Relaxed structures: Cr(110) on VC(110) (rock salt structure)

The metal film is strained to fit the substrate, and the learned potential PET-MAD placed it. DFT then relaxed the substrate's upper half and the film's two nearest planes, with the rest of the film rigid.

The strained film alone (24 Cr atoms), relaxed in r2SCAN+rVV10:
24
Lattice="2.9262 4.1383 0 -5.8524 4.1383 0 0 0 26.172" pbc="T T F"
Cr -1.178 1.683 15.052
Cr 0.285 3.752 15.052
Cr -2.153 4.442 15.052
Cr -4.592 5.132 15.052
Cr -0.69 6.511 15.052
Cr -3.128 7.201 15.052
Cr 0.773 2.373 17.144
Cr -1.666 3.063 17.144
Cr -4.104 3.752 17.144
Cr 2.236 4.442 17.144
Cr -0.203 5.132 17.144
Cr -2.641 5.822 17.144
Cr -1.178 1.683 19.237
Cr 0.285 3.752 19.237
Cr -2.154 4.442 19.237
Cr -4.592 5.132 19.237
Cr -0.69 6.511 19.237
Cr -3.129 7.201 19.237
Cr 0.773 2.373 21.32
Cr -1.666 3.063 21.32
Cr -4.104 3.752 21.32
Cr 2.236 4.442 21.32
Cr -0.203 5.132 21.32
Cr -2.641 5.822 21.32

The substrate's slab alone (18 C and 18 V atoms), relaxed in r2SCAN+rVV10:
36
Lattice="2.9262 4.1383 0 -5.8524 4.1383 0 0 0 26.172" pbc="T T F"
C -2.925 2.072 5.5
C 0.002 2.072 5.5
C -2.925 6.21 5.5
V 0.001 0.001 5.727
V -2.925 4.139 5.727
V 0.001 4.139 5.727
V -1.462 2.07 6.954
V 1.464 2.07 6.954
C -4.389 4.139 6.979
C -1.463 4.139 6.979
C 1.464 4.139 6.979
V -1.462 6.209 6.954
V 0 0 8.469
C -2.926 2.069 8.469
C 0 2.069 8.469
V -2.926 4.138 8.469
V 0 4.138 8.469
C -2.926 6.207 8.469
V -1.463 2.068 9.92
V 1.463 2.072 9.92
C -4.389 4.14 9.92
C -1.463 4.139 9.92
C 1.465 4.139 9.921
V -1.463 6.208 9.921
C -2.926 2.07 11.417
C 0.001 2.07 11.416
V -2.924 4.14 11.44
V 0.002 4.138 11.444
C -2.927 6.208 11.417
V -5.847 4.138 11.452
V -1.463 2.067 12.667
V 1.462 2.067 12.667
V -1.463 6.207 12.667
C -4.396 4.148 12.895
C -1.463 4.14 12.895
C 1.462 4.142 12.897
